Relaxed surfaces of ZnMg4Se5 (Cmc21)

Miller indices refer to the conventional cell with roughly a = 20.8 Å, b = 7.2 Å, c = 6.8 Å. A slab's termination, or an adsorbate's site, needn't be the most stable one. Unless it was free, the lattice is the bulk crystal's, which may come from another functional.

A (110) slab (16 Mg, 20 Se and 4 Zn atoms), relaxed in r2SCAN+rVV10 with the first 16 atoms held:
40
Lattice="6.7359 0 0 0 11.0306 0 0 0 27.1159" pbc="T T F"
Mg 0.012 2.318 11.27
Se 4.175 2.284 11.294
Se 0.81 4.715 11.664
Mg 3.373 4.688 11.713
Mg 0.012 9.507 12.597
Se 4.175 9.548 12.596
Se 0.912 0.816 13.146
Zn 3.375 0.792 13.077
Mg 0.006 5.468 13.97
Se 4.178 5.52 13.992
Se 0.81 7.864 14.387
Mg 3.373 7.916 14.41
Se 4.28 1.538 15.234
Zn 0.008 1.561 15.303
Se 0.807 3.836 15.784
Mg 3.38 3.877 15.783
Se 4.07 3.03 7.018
Se 0.716 5.633 7.454
Mg 6.447 3.366 7.6
Mg 3.094 5.111 7.937
Se 4.211 10.135 8.283
Mg 3.451 1.445 8.906
Se 0.818 1.494 8.958
Zn 6.384 10.421 9.044
Mg 0.004 6.325 9.78
Se 4.158 6.317 9.9
Mg 3.407 8.772 10.247
Se 0.813 8.734 10.288
Mg 0.032 8.601 16.735
Se 4.186 8.652 16.715
Se 0.802 0.028 17.051
Mg 3.388 0.025 17.146
Se 4.195 4.619 18.118
Mg 0.09 4.77 18.143
Mg 3.088 6.897 18.139
Se 0.713 7.162 18.689
Mg 6.477 1.247 19.006
Zn 3.037 2.811 19.287
Se 4.088 0.713 19.488
Se 0.85 3.222 20.023

A (513) slab (48 Mg, 60 Se and 12 Zn atoms), relaxed in r2SCAN+rVV10 with the first 45 atoms held:
120
Lattice="12.9247 0 0 3.3888 20.5353 0 0 0 25.7597" pbc="T T F"
Se 6.13 1.186 10.927
Se 6.822 5.137 11.026
Se 7.337 9.331 11.012
Se 8.088 13.476 10.974
Se 8.767 17.584 10.973
Mg 12.156 10.692 11.214
Se 13.967 12.513 11.231
Mg 12.84 14.822 11.22
Zn 13.483 18.875 11.231
Se 11.785 0.123 11.316
Mg 10.721 2.461 11.269
Se 12.539 4.26 11.275
Mg 11.41 6.553 11.253
Se 13.218 8.368 11.274
Se 14.591 16.69 11.395
Mg 3.661 1.546 11.535
Mg 4.356 5.637 11.531
Zn 4.978 9.759 11.561
Mg 5.626 13.811 11.579
Mg 6.303 17.942 11.574
Se 4.121 7.838 12.834
Se 3.37 3.701 12.879
Se 4.814 11.788 12.933
Se 5.328 15.983 12.918
Se 6.08 20.128 12.88
Mg 7.442 0.939 13.127
Zn 8.086 4.992 13.137
Mg 10.147 17.344 13.121
Se 11.958 19.165 13.138
Se 9.776 6.775 13.222
Mg 8.713 9.113 13.175
Se 10.53 10.912 13.182
Mg 9.401 13.205 13.159
Se 11.209 15.02 13.181
Se 9.193 2.807 13.301
Mg 1.652 8.198 13.442
Mg 2.348 12.289 13.437
Mg 0.906 4.059 13.481
Zn 2.97 16.411 13.467
Mg 3.618 20.463 13.485
Se 15.038 14.49 14.74
Se 12.855 2.1 14.825
Se 13.607 6.245 14.787
Se 14.286 10.353 14.786
Se 15.73 18.44 14.839
Se 14.866 16.219 7.046
Se 7.147 11.454 7.33
Se 5.865 3.372 7.439
Se 7.759 15.541 7.389
Se 8.796 19.605 7.379
Se 12.404 2.733 7.485
Se 6.532 7.189 7.471
Se 13.904 11.009 7.496
Mg 5.823 9.503 8.038
Mg 6.213 13.68 7.955
Mg 4.678 1.294 8.148
Zn 5.039 5.48 8.125
Mg 7.178 17.849 8.087
Zn 13.08 16.976 8.214
Mg 10.799 4.444 8.34
Mg 12.277 12.75 8.3
Mg 10.785 0.878 8.513
Mg 12.232 9.159 8.5
Se 10.522 6.959 8.85
Se 11.584 15.113 8.997
Se 12.565 19.245 8.983
Mg 1.122 3.691 9.233
Se 10.662 10.976 9.194
Zn 2.451 11.969 9.231
Mg 3.128 16.208 9.21
Se 2.469 1.575 9.315
Se 9.215 2.722 9.25
Se 2.925 5.697 9.3
Se 4.146 13.811 9.429
Se 4.992 18.052 9.37
Se 3.796 9.938 9.466
Mg 9.068 15.393 9.543
Zn 6.853 3.141 9.627
Mg 7.878 7.124 9.63
Mg 8.197 11.316 9.619
Mg 10.002 19.479 9.597
Mg 2.677 7.956 10.427
Mg 4.635 20.266 10.465
Se 5.787 1.119 15.081
Mg 4.729 3.441 15.101
Se 6.531 5.285 15.052
Zn 5.957 11.593 15.122
Se 7.66 13.462 15.055
Mg 6.687 15.903 15.131
Se 7.211 9.482 15.225
Se 8.593 17.567 15.159
Mg 11.822 10.682 15.426
Mg 12.528 14.858 15.423
Zn 10.422 2.53 15.455
Mg 11.152 6.546 15.482
Mg 13.27 18.934 15.456
Mg 5.899 7.496 16.392
Mg 7.89 19.782 16.448
Mg 3.848 14.229 16.536
Zn 4.49 18.237 16.523
Mg 1.666 1.809 16.602
Mg 2.393 5.888 16.603
Mg 3.12 10.075 16.565
Mg 9.413 12.876 16.626
Se 9.844 0.587 16.753
Se 10.534 4.499 16.843
Se 11.078 8.728 16.834
Se 12.571 16.919 16.847
Se 11.783 12.818 16.87
Mg 7.401 0.595 17.006
Mg 8.218 5.289 16.981
Zn 8.764 8.597 16.966
Se 4.673 11.942 17.133
Mg 10.271 17.702 17.108
Se 3.264 3.639 17.165
Se 5.301 16.122 17.233
Se 3.634 7.845 17.44
Se 5.589 20.08 17.456
Se 7.503 7.22 18.378
Se 9.483 19.609 18.452

A (023) slab (48 Mg, 60 Se and 12 Zn atoms), relaxed in r2SCAN+rVV10 with the first 45 atoms held:
120
Lattice="16.4585 0 0 -3.25 16.1344 0 0 0 25.7534" pbc="T T F"
Se 6.147 0.356 10.971
Se 8.844 3.658 10.971
Se 11.369 6.742 10.971
Se 14.074 10.038 10.971
Se 0.215 13.298 11.125
Zn 13.491 2.43 11.272
Se -0.592 3.06 11.317
Mg -0.343 5.616 11.261
Se 2.107 6.36 11.322
Mg 2.376 8.903 11.256
Se 4.874 9.484 11.341
Mg 4.95 12.048 11.256
Se 7.39 12.813 11.322
Mg 7.636 15.362 11.261
Se 10.092 16.11 11.317
Mg 4.199 1.897 11.572
Mg 6.89 5.207 11.588
Mg 9.464 8.352 11.588
Mg 12.178 11.643 11.572
Zn -1.654 14.828 11.564
Se 2.399 0.612 12.877
Se 5.103 3.907 12.877
Se 10.386 10.36 12.877
Se 13.082 13.662 12.877
Se 7.703 7.168 13.031
Se 9.596 0.23 13.227
Mg 9.864 2.772 13.161
Se 12.362 3.354 13.247
Mg 12.439 5.917 13.161
Se 14.878 6.682 13.227
Mg -1.334 9.231 13.167
Se 1.122 9.98 13.222
Zn 1.27 12.434 13.177
Se 3.647 13.064 13.222
Mg 3.896 15.62 13.167
Mg 0.494 2.222 13.494
Mg 3.207 5.513 13.477
Zn 5.834 8.698 13.47
Mg 8.437 11.901 13.477
Mg 11.128 15.211 13.494
Se 1.416 4.229 14.782
Se 4.112 7.532 14.782
Se 6.637 10.616 14.782
Se 9.342 13.911 14.782
Se 15.192 1.037 14.936
Se 5.133 9.271 7.112
Se 6.998 2.384 7.351
Se 9.756 5.487 7.4
Se 12.254 8.803 7.351
Se 0.559 4.209 7.52
Se -1.421 12.169 7.481
Se 9.193 14.755 7.52
Se 0.999 15.125 7.481
Mg 4.878 1.318 8.047
Mg 7.465 4.724 8.019
Mg 10.052 7.884 8.019
Mg 12.88 11.092 8.047
Zn -1.159 14.423 8.188
Zn 3.599 10.527 8.267
Mg 11.77 0.863 8.358
Mg 14.687 4.426 8.358
Mg 0.99 6.696 8.531
Mg 6.84 13.842 8.531
Se 1.455 9.451 8.933
Se 4.231 12.842 8.933
Se 12.537 3.21 9.087
Zn 5.902 8.642 9.221
Se 9.594 0.053 9.26
Mg 0.822 2.281 9.26
Se 15.051 6.719 9.26
Mg 11.135 14.878 9.26
Se 3.301 2.737 9.388
Se 5.889 6.123 9.414
Se 8.369 9.152 9.414
Se 11.177 12.358 9.388
Se -2.785 15.754 9.4
Mg 7.812 1.741 9.644
Zn 10.556 4.832 9.575
Mg 13.044 8.133 9.644
Mg -0.448 11.195 9.621
Mg 2.145 14.363 9.621
Mg 4.014 4.863 10.463
Mg 9.234 11.239 10.463
Se 0.003 13.471 15.038
Se 8.566 3.845 15.117
Se 11.13 6.977 15.117
Se 5.945 0.507 15.205
Zn 8.749 6.311 15.164
Se 13.886 10.206 15.205
Mg -2.514 12.735 15.15
Mg 0.227 16.084 15.15
Zn 13.267 2.612 15.486
Mg -0.544 5.77 15.457
Mg 2.116 9.02 15.465
Mg 4.784 12.279 15.465
Mg 7.445 15.528 15.457
Zn 1.478 12.264 16.254
Mg 6.524 2.78 16.462
Mg 5.473 6.346 16.546
Mg 11.771 9.19 16.462
Mg 8.068 9.516 16.546
Zn -3.118 16.027 16.495
Mg 2.639 3.148 16.678
Mg 10.644 12.926 16.678
Se 11.778 1.264 16.8
Se 14.296 4.338 16.8
Se 0.578 7.607 16.835
Se 5.865 14.066 16.835
Mg 9.688 2.53 17.025
Mg 12.641 6.138 17.025
Se 3.108 10.929 16.964
Mg -1.531 8.822 17.12
Mg 4.258 15.893 17.12
Se 2.235 0.735 17.201
Se 7.733 7.143 17.2
Se 12.929 13.798 17.201
Se 4.71 4.204 17.478
Se 10.018 10.687 17.478
Se 7.806 1.806 18.452
Se 12.98 8.126 18.452

A (101) slab (32 Mg, 40 Se and 8 Zn atoms), relaxed in r2SCAN+rVV10 with the first 32 atoms held:
80
Lattice="7.2054 0 0 0 21.9124 0 0 0 26.7332" pbc="T T F"
Mg 6.011 7.026 11.032
Mg 4.797 17.983 11.032
Se 4.834 4.754 11.143
Se 5.974 15.71 11.143
Mg 2.388 9.019 11.682
Mg 1.215 19.975 11.682
Se 1.232 6.74 11.785
Se 2.371 17.696 11.785
Zn 6.028 10.954 12.303
Zn 4.78 21.91 12.303
Se 4.83 8.812 12.451
Se 5.978 19.768 12.451
Mg 1.215 1.93 12.932
Mg 2.388 12.886 12.932
Se 1.105 10.676 13.164
Se 2.498 21.632 13.164
Mg 4.797 3.926 13.57
Mg 6.011 14.883 13.57
Se 5.978 1.648 13.676
Se 4.83 12.604 13.676
Mg 1.194 5.991 14.237
Mg 2.409 16.947 14.237
Se 2.371 3.719 14.348
Se 1.232 14.675 14.348
Mg 4.818 7.983 14.887
Mg 5.99 18.94 14.887
Se 5.974 5.704 14.99
Se 4.834 16.66 14.99
Zn 1.177 9.919 15.507
Zn 2.425 20.875 15.507
Se 2.375 7.776 15.656
Se 1.227 18.733 15.656
Se 6.012 3.583 7.086
Se 4.796 14.54 7.086
Mg 4.759 5.544 7.631
Mg 6.049 16.5 7.631
Se 2.286 5.595 7.848
Se 1.317 16.551 7.848
Se 5.943 7.73 8.521
Se 4.865 18.687 8.521
Mg 1.241 7.624 8.624
Mg 2.361 18.58 8.624
Se 2.351 9.843 9.186
Se 1.252 20.799 9.186
Mg 4.859 9.809 9.27
Mg 5.949 20.765 9.27
Mg 6.011 3.131 9.452
Mg 4.797 14.087 9.452
Zn 2.401 0.905 9.759
Zn 1.201 11.861 9.759
Se 4.742 0.877 9.995
Se 6.066 11.833 9.995
Mg 2.445 4.932 10.281
Mg 1.158 15.888 10.281
Se 1.147 2.717 10.51
Se 2.455 13.674 10.51
Mg 5.98 0.96 16.178
Mg 4.828 11.916 16.178
Se 6.072 9.652 16.372
Se 4.736 20.608 16.372
Se 1.239 0.695 16.801
Se 2.363 11.651 16.801
Mg 2.295 3.097 16.859
Mg 1.308 14.053 16.859
Mg 5.849 4.795 17.578
Mg 4.959 15.752 17.578
Se 4.621 2.385 17.787
Se 6.187 13.341 17.787
Mg 3.265 0.109 18.245
Mg 2.155 7.059 18.194
Mg 0.338 11.065 18.245
Mg 1.448 18.015 18.194
Se 1.052 4.753 18.262
Se 2.551 15.709 18.262
Zn 6.143 8.114 18.625
Zn 4.665 19.071 18.625
Se 4.541 6.512 18.931
Se 6.267 17.468 18.931
Se 0.88 8.959 19.551
Se 2.723 19.915 19.551

A (223) slab (48 Mg, 60 Se and 12 Zn atoms), relaxed in r2SCAN+rVV10 with the first 44 atoms held:
120
Lattice="11.0306 0 0 -3.9706 24.4725 0 0 0 25.5611" pbc="T T F"
Zn 1.561 5.63 10.841
Mg 4.742 24.074 10.787
Se 2.284 0.869 10.903
Se 5.522 19.406 10.909
Zn 3.145 11.311 11.129
Se 3.836 6.472 11.243
Mg 7.024 17.344 11.19
Se 7.873 12.517 11.295
Mg -2.447 22.966 11.517
Mg 5.468 4.516 11.573
Se -1.609 18.113 11.639
Se 2.345 24.185 11.67
Mg 7.042 10.172 11.878
Se 7.864 5.308 12.015
Mg 0.018 16.161 11.963
Se 0.871 11.35 12.061
Mg 9.507 3.374 12.334
Mg 1.592 21.816 12.268
Se 2.422 16.952 12.401
Se 6.244 23.004 12.571
Mg 0.036 8.995 12.661
Zn 3.915 15.023 12.715
Se 0.816 4.327 12.783
Se 4.638 10.263 12.778
Zn 5.499 20.705 13.003
Mg 2.318 2.265 13.065
Se 6.189 15.865 13.118
Se -0.804 21.911 13.169
Mg 3.877 7.887 13.392
Mg 7.822 13.91 13.447
Se 4.715 3.034 13.514
Se 8.669 9.106 13.545
Mg 6.342 1.082 13.837
Mg -1.636 19.565 13.752
Se -0.813 14.701 13.889
Se 3.224 20.743 13.936
Mg 7.916 6.737 14.142
Mg 0.829 12.767 14.208
Se 8.746 1.873 14.276
Se 1.538 7.925 14.445
Mg 2.389 18.389 14.536
Zn 6.268 24.417 14.59
Se 3.169 13.721 14.658
Se 6.991 19.656 14.652
Se 1.017 1.579 7.123
Se 6.218 12.206 7.31
Se -0.75 18.41 7.353
Se 8.908 4.931 7.844
Se 0.528 23.966 7.858
Se -0.734 11.013 8.126
Se 3.036 17.172 8.149
Mg 7.82 10.613 8.171
Zn -0.192 3.437 8.268
Mg 2.797 2.808 8.43
Mg -1.449 16.386 8.361
Zn 5.192 16.569 8.371
Mg -1.985 24.098 8.36
Se 4.65 22.809 8.549
Se 1.667 4.985 8.583
Mg 2.178 22.332 8.712
Mg 7.718 3.155 9.035
Se 3.189 10.187 8.984
Mg 0.831 9.38 9.123
Se 7.165 15.792 9.143
Mg 2.349 15.037 9.349
Se -2.574 21.702 9.306
Se 5.238 3.14 9.407
Mg 6.239 13.289 9.454
Mg -0.949 19.604 9.473
Zn 6.125 21.273 9.473
Se 7.147 8.637 9.746
Mg 8.759 6.539 9.841
Mg 4.642 8.362 9.767
Se -0.085 14.767 9.796
Mg 4.698 0.732 10.043
Se 1.443 20.404 10.18
Se 9.554 1.942 10.263
Mg -0.791 12.303 10.269
Mg 3.109 18.519 10.398
Se -0.021 7.535 10.624
Se 3.948 13.65 10.7
Zn 0.938 5.531 14.94
Mg 4.707 11.741 14.86
Se 1.509 0.737 14.999
Se 5.499 6.903 15.152
Mg 6.58 17.196 15.281
Se 7.132 12.349 15.441
Mg -0.634 23.409 15.361
Se -0.007 18.424 15.485
Mg 4.659 4.42 15.746
Se 9.638 5.937 15.819
Zn 1.668 9.722 15.921
Mg 8.751 10.273 15.867
Mg 3.154 22.188 16.03
Se 1.788 24.339 16.022
Mg -0.756 15.913 16.171
Se 4.084 17.394 16.232
Mg 8.757 3.671 16.338
Se 0.088 11.423 16.316
Mg 7.437 21.545 16.264
Se 5.48 23.069 16.54
Se 2.282 4.595 16.687
Mg 0.98 2.465 16.814
Mg 5.538 8.89 16.751
Mg 8.17 0.817 16.871
Se 3.665 10.507 16.938
Se 7.913 16.213 17.124
Mg 6.538 14.115 17.186
Mg 0.116 20.257 17.182
Mg 7.542 6.386 17.286
Mg 2.342 12.894 17.26
Se -1.486 22.11 17.401
Se 6.51 4.039 17.451
Zn 3.127 15.573 17.512
Zn 3.395 19.15 17.471
Se 7.733 8.875 17.831
Se 0.893 15.005 17.87
Se 9.878 2.23 18.074
Se 2.344 20.965 18.228
Se 4.45 13.928 18.531

A (510) slab (24 Mg, 30 Se and 6 Zn atoms), relaxed in r2SCAN+rVV10:
60
Lattice="6.7359 0 0 0 20.813 0 0 0 22.9282" pbc="T T F"
Se 0.739 4.168 6.982
Se 0.743 8.435 6.987
Se 0.75 20.766 7.004
Se 0.903 12.637 7.151
Se 0.734 16.594 7.155
Mg 3.073 4.196 7.7
Mg 3.075 8.438 7.718
Mg 3.058 20.778 7.808
Mg 3.086 16.582 7.854
Zn 3.078 12.583 7.956
Mg 0.107 6.298 8.201
Mg 0.102 2.062 8.253
Mg 0.13 10.506 8.312
Se 4.241 6.312 8.439
Zn 0.175 14.591 8.381
Mg 0.103 18.737 8.37
Se 4.236 2.095 8.475
Se 4.254 10.545 8.49
Se 4.364 14.518 8.556
Se 4.239 18.7 8.627
Se 0.912 6.247 10.694
Se 0.885 2.017 10.77
Se 0.915 10.436 10.803
Se 0.912 14.625 10.785
Se 0.98 18.84 10.845
Mg 3.461 2.057 10.945
Mg 3.475 6.257 10.918
Mg 3.482 10.475 10.967
Mg 3.486 14.618 10.996
Zn 3.446 18.766 10.986
Zn 0.078 0.019 11.942
Mg 0.118 4.167 11.933
Mg 0.114 8.31 11.961
Mg 0.107 12.529 12.011
Mg 0.093 16.729 11.983
Se 4.28 4.16 12.143
Se 4.283 8.35 12.125
Se 4.348 20.758 12.084
Se 4.28 12.538 12.234
Se 4.252 16.769 12.158
Se 0.871 0.086 14.302
Se 0.996 4.268 14.373
Se 0.886 8.241 14.438
Zn 3.543 4.194 14.547
Se 0.873 12.474 14.49
Se 0.868 16.69 14.453
Mg 3.471 0.049 14.558
Mg 3.498 8.279 14.616
Mg 3.475 12.488 14.727
Mg 3.47 16.724 14.675
Zn 6.445 6.203 14.972
Mg 6.454 2.204 15.074
Mg 6.426 18.821 15.12
Mg 6.443 10.348 15.21
Mg 6.441 14.59 15.228
Se 4.101 2.192 15.773
Se 4.271 6.148 15.777
Se 4.111 10.351 15.941
Se 4.107 14.618 15.946
Se 4.118 18.832 15.925

A (530) slab (40 Mg, 50 Se and 10 Zn atoms), relaxed in r2SCAN+rVV10:
100
Lattice="6.7359 0 0 0 36.0936 0 0 0 22.8116" pbc="T T F"
Se 4.177 27.471 7.041
Se 0.804 30.131 7.002
Se 0.78 1.232 7.095
Se 4.145 5.962 7.055
Se 0.785 8.66 7.091
Se 0.78 15.721 7.095
Se 4.165 20.435 7.131
Se 4.303 34.755 7.055
Se 4.159 12.995 7.202
Se 0.97 23.049 7.232
Mg 3.184 29.689 7.54
Mg 3.173 0.797 7.646
Mg 6.523 6.436 7.578
Mg 3.161 8.177 7.631
Mg 6.558 27.916 7.575
Mg 6.529 13.538 7.746
Mg 3.132 15.213 7.695
Mg 6.544 20.894 7.715
Zn 6.502 35.286 7.712
Zn 3.189 22.473 7.809
Mg 0.098 31.28 9.146
Se 0.861 4.834 9.225
Mg 3.449 4.821 9.214
Mg 3.472 26.387 9.218
Se 0.885 33.749 9.224
Mg 3.486 33.691 9.209
Mg 0.084 2.381 9.256
Se 4.229 2.355 9.348
Mg 0.092 9.687 9.307
Zn 3.477 12.066 9.33
Mg 0.084 16.813 9.275
Se 4.231 16.814 9.331
Se 0.869 19.267 9.345
Mg 3.455 19.276 9.289
Zn 0.14 24.02 9.291
Se 4.377 23.974 9.287
Se 0.881 26.383 9.311
Se 4.248 31.237 9.251
Se 4.235 9.705 9.36
Se 0.984 12.1 9.466
Se 0.87 30.101 11.332
Zn 3.44 1.196 11.37
Se 0.963 1.255 11.428
Mg 0.066 5.976 11.371
Se 4.225 6.005 11.379
Se 0.857 8.423 11.432
Mg 3.434 8.453 11.441
Zn 0.072 13.232 11.442
Se 4.331 13.174 11.383
Se 0.862 15.585 11.442
Se 0.879 22.941 11.404
Mg 3.465 22.879 11.416
Mg 0.097 27.643 11.396
Se 4.247 27.581 11.408
Mg 3.448 30.035 11.36
Mg 0.086 34.92 11.361
Se 4.23 34.938 11.369
Mg 3.454 15.602 11.45
Se 4.238 20.421 11.48
Mg 0.08 20.487 11.452
Se 4.352 2.328 13.346
Zn 0.109 2.363 13.482
Se 0.867 4.723 13.452
Mg 3.46 4.741 13.505
Se 0.861 12.073 13.464
Se 4.249 24.139 13.501
Se 1.009 26.548 13.525
Zn 3.508 26.502 13.52
Mg 0.087 31.247 13.523
Se 4.237 31.256 13.467
Se 0.863 33.708 13.48
Mg 3.452 33.709 13.537
Mg 0.081 9.608 13.597
Se 4.229 9.595 13.586
Mg 3.452 12.048 13.555
Mg 0.118 16.831 13.602
Se 4.253 16.773 13.588
Se 0.88 19.285 13.561
Mg 0.104 24.136 13.593
Mg 3.466 19.242 13.666
Zn 6.557 28.049 15.003
Mg 3.161 0.89 15.065
Zn 3.134 15.236 15.099
Mg 3.176 29.628 15.097
Mg 6.5 35.309 15.116
Mg 6.529 6.251 15.181
Mg 3.155 7.993 15.233
Mg 6.541 13.631 15.166
Mg 3.191 22.606 15.237
Mg 6.552 20.833 15.272
Se 0.791 1.433 15.61
Se 4.338 27.473 15.58
Se 4.153 5.769 15.721
Se 4.148 13.197 15.716
Se 0.797 30.088 15.681
Se 4.148 34.801 15.717
Se 0.777 8.466 15.756
Se 0.935 15.767 15.757
Se 4.172 20.391 15.81
Se 0.809 23.051 15.771

A (113) slab (40 Mg, 50 Se and 10 Zn atoms), relaxed in r2SCAN+rVV10 with the first 36 atoms held:
100
Lattice="11.0306 0 0 -3.9706 21.5125 0 0 0 24.7636" pbc="T T F"
Mg -0.856 17.017 10.573
Mg 0.036 6.011 10.662
Se 0.871 8.44 10.698
Se -2.488 18.991 10.766
Mg 3.183 15.715 11.009
Mg 3.877 4.75 11.078
Se 4.638 7.204 11.106
Se 1.54 17.665 11.206
Mg 7.024 14.454 11.425
Mg 7.916 3.444 11.502
Se 8.669 5.887 11.544
Se 5.522 16.518 11.692
Zn 0.792 2.179 11.921
Mg 0.018 13.11 11.861
Se 1.538 4.511 12.104
Se -1.609 15.079 12.059
Mg 4.688 0.883 12.346
Zn 3.915 11.815 12.29
Se 5.52 3.3 12.396
Se 2.422 13.759 12.491
Mg 7.822 10.549 12.705
Se 9.548 1.973 12.831
Mg 4.742 21.056 12.795
Se 6.189 12.523 12.899
Mg 0.829 9.247 13.141
Se 2.284 0.736 13.238
Mg -2.447 19.795 13.21
Se -0.813 11.198 13.339
Mg 4.671 7.987 13.557
Mg 1.592 18.489 13.634
Se 2.345 20.931 13.676
Se 3.169 10.05 13.825
Mg 8.696 6.642 13.993
Zn 5.499 17.224 14.053
Se 7.069 8.611 14.192
Se 6.244 19.556 14.237
Se 2.29 19.046 7.117
Se 3.042 8.153 7.263
Mg 4.648 6.418 7.71
Se 7.126 6.695 7.698
Se 6.398 17.634 7.702
Mg 1.497 16.89 7.774
Se -0.923 16.426 8.1
Se 0.118 5.474 8.156
Mg 8.73 4.933 8.258
Zn 5.487 15.667 8.308
Se 3.179 14.988 8.508
Se 3.839 4.062 8.56
Zn 1.465 3.686 8.707
Mg -1.651 14.265 8.843
Se 6.922 13.71 8.94
Se 7.903 2.667 9.007
Mg 5.445 2.268 9.198
Se -0.035 12.38 9.347
Mg 2.439 12.789 9.348
Se 0.851 1.509 9.472
Zn 3.082 8.457 9.541
Mg 2.466 19.474 9.486
Se 4.822 0.024 9.942
Mg 9.475 0.909 9.867
Mg -1.568 21.085 9.911
Se 3.82 10.866 10.036
Mg 6.175 11.595 9.992
Zn 6.284 18.203 9.957
Mg 7.006 7.31 10.134
Mg -0.776 10.184 10.236
Se 7.819 9.743 10.284
Se 4.778 20.159 10.429
Zn 1.249 5.222 14.446
Mg -1.687 15.833 14.586
Se -0.802 18.284 14.595
Se 0.1 7.347 14.699
Se 3.18 16.957 14.921
Mg 5.316 3.855 14.953
Se 3.724 6.068 15.016
Mg 2.538 14.495 14.999
Mg 6.43 13.565 15.484
Se 7.01 15.975 15.463
Mg 9.282 2.889 15.565
Se 7.56 5.012 15.636
Mg 2.169 1.652 15.829
Se 0.606 3.649 16.05
Mg -0.56 12.02 15.974
Se 0.156 14.664 15.993
Mg 2.278 8.276 16.108
Zn 3.087 11.107 16.21
Zn 6.282 20.986 16.199
Mg 2.219 21.474 16.234
Mg 5.839 6.879 16.281
Mg 6.478 10.187 16.269
Se 4.597 1.989 16.398
Se 4.128 13.159 16.453
Mg 1.165 17.173 16.479
Se 8.038 12.019 16.679
Mg -0.901 19.791 16.727
Se 8.493 0.883 16.843
Se 1.05 10.336 17.078
Se -2.72 21.312 17.333
Se 4.668 8.868 17.374
Se 1.34 19.396 17.655

A (511) slab (32 Mg, 40 Se and 8 Zn atoms), relaxed in r2SCAN+rVV10 with the first 40 atoms held:
80
Lattice="9.8635 0 0 -3.2954 16.1252 0 0 0 28.6104" pbc="T T F"
Se 4.614 0.966 11.765
Se 1.983 4.246 11.839
Se -0.649 7.472 11.84
Se 3.789 13.931 11.831
Se 6.582 10.761 11.906
Se 0.52 0.368 12.272
Se 7.747 3.653 12.341
Se 5.115 6.879 12.343
Se 2.488 10.163 12.413
Se -0.126 13.205 12.446
Mg 0.205 2.811 13.001
Zn 2.159 12.521 13.027
Mg -0.448 15.689 13.005
Mg 7.437 6.09 13.065
Mg 4.816 9.308 13.086
Mg 6.024 2.178 13.537
Mg 5.34 15.078 13.523
Mg 3.392 5.458 13.602
Mg 0.74 8.697 13.604
Zn -1.861 11.871 13.578
Se 6.582 13.337 14.947
Se 7.246 0.493 15.02
Se 4.615 3.719 15.021
Se -0.811 10.177 15.013
Se 1.982 7.007 15.088
Se 0.515 3.125 15.524
Se 2.488 12.739 15.454
Se -0.149 16.024 15.523
Se 7.752 6.409 15.594
Se 5.138 9.452 15.628
Mg 2.837 2.337 16.247
Zn 7.423 8.767 16.208
Mg 4.816 11.935 16.187
Mg 2.173 15.182 16.182
Mg 0.216 5.554 16.267
Mg 0.74 11.325 16.704
Mg -1.872 14.549 16.719
Mg 8.656 1.704 16.783
Mg 6.004 4.943 16.785
Zn 3.403 8.117 16.759
Mg 4.265 9.145 8.136
Mg 7.298 5.743 8.204
Se -0.468 4.567 8.532
Se 6.463 8.034 8.558
Se 3.593 11.425 8.557
Se 5.358 4.199 8.963
Se 2.503 7.545 9.049
Se -0.354 10.548 8.955
Se 6.984 13.809 9.033
Se 7.746 0.737 9.053
Mg 7.712 3.15 9.839
Mg 4.689 6.555 9.887
Mg 1.896 10.042 9.908
Zn 6.279 15.737 10.115
Mg 0.758 5.999 10.246
Mg 5.226 12.363 10.228
Mg -1.14 12.497 10.229
Mg -1.874 9.181 10.375
Mg 3.881 3.11 10.659
Zn 3.14 15.928 10.725
Se 2.061 9.667 18.105
Se 0.239 0.098 18.238
Se 4.591 6.565 18.197
Se 7.088 3.127 18.303
Se -0.604 12.913 18.282
Zn 2.799 5.18 18.616
Se 2.696 15.457 18.625
Se 3.099 2.819 18.69
Mg 0.163 8.227 18.677
Se 7.631 8.849 18.65
Se 5.054 12.172 18.733
Se 0.456 5.684 18.816
Mg 7.353 11.291 18.769
Mg 5.036 14.613 18.885
Mg 5.177 1.606 19.597
Zn 8.974 3.732 19.708
Mg 0.6 14.611 19.745
Mg 1.538 1.447 20.293
Se 3.599 0.321 21.322
Se -0.286 2.541 21.538

A (310) slab (24 Mg, 30 Se and 6 Zn atoms), relaxed in r2SCAN+rVV10:
60
Lattice="6.7359 0 0 0 15.017 0 0 0 28.9373" pbc="T T F"
Se 0.736 0.554 7.034
Mg 3.112 0.271 7.7
Se 4.272 13.089 7.713
Se 0.754 4.648 7.888
Zn 6.469 13.794 8.206
Mg 3.069 4.439 8.645
Mg 0.101 2.362 8.726
Se 4.23 2.219 8.911
Se 0.752 8.685 8.866
Mg 3.101 8.553 9.538
Mg 0.109 6.351 9.648
Se 4.238 6.324 9.842
Se 0.85 12.737 10.085
Mg 3.445 12.69 10.073
Mg 0.06 10.322 10.645
Se 4.225 10.376 10.849
Se 0.959 1.802 11.144
Zn 3.425 1.715 11.209
Mg 0.076 14.49 11.798
Se 4.23 14.487 11.779
Se 0.862 5.701 12.09
Mg 3.436 5.703 12.222
Zn 0.086 3.457 12.731
Se 4.347 3.372 12.767
Se 0.861 9.781 13.054
Mg 3.419 9.772 13.207
Mg 0.084 7.462 13.799
Se 4.242 7.439 13.923
Se 0.877 13.829 14.124
Mg 3.438 13.899 14.15
Mg 0.07 11.49 14.788
Se 4.245 11.559 14.813
Se 0.874 2.932 15.014
Mg 3.452 2.91 15.139
Mg 0.051 0.6 15.73
Se 4.229 0.591 15.883
Zn 3.453 6.915 16.206
Se 0.979 6.999 16.17
Mg 0.068 4.669 16.715
Se 4.23 4.671 16.847
Mg 3.444 10.899 17.139
Se 0.863 10.902 17.158
Zn 0.057 8.657 17.728
Se 4.326 8.57 17.793
Se 0.857 15.013 18.088
Mg 3.428 0.05 18.292
Mg 0.077 12.699 18.864
Se 4.218 12.652 18.852
Se 0.87 4.048 19.096
Mg 3.476 4.021 19.289
Mg 6.469 1.818 19.399
Se 0.862 8.153 20.027
Se 4.12 1.686 20.072
Mg 3.469 8.009 20.212
Mg 6.437 5.933 20.293
Zn 3.101 11.595 20.731
Se 4.122 5.724 21.049
Mg 6.48 10.1 21.237
Se 0.904 12.3 21.224
Se 4.104 9.818 21.903
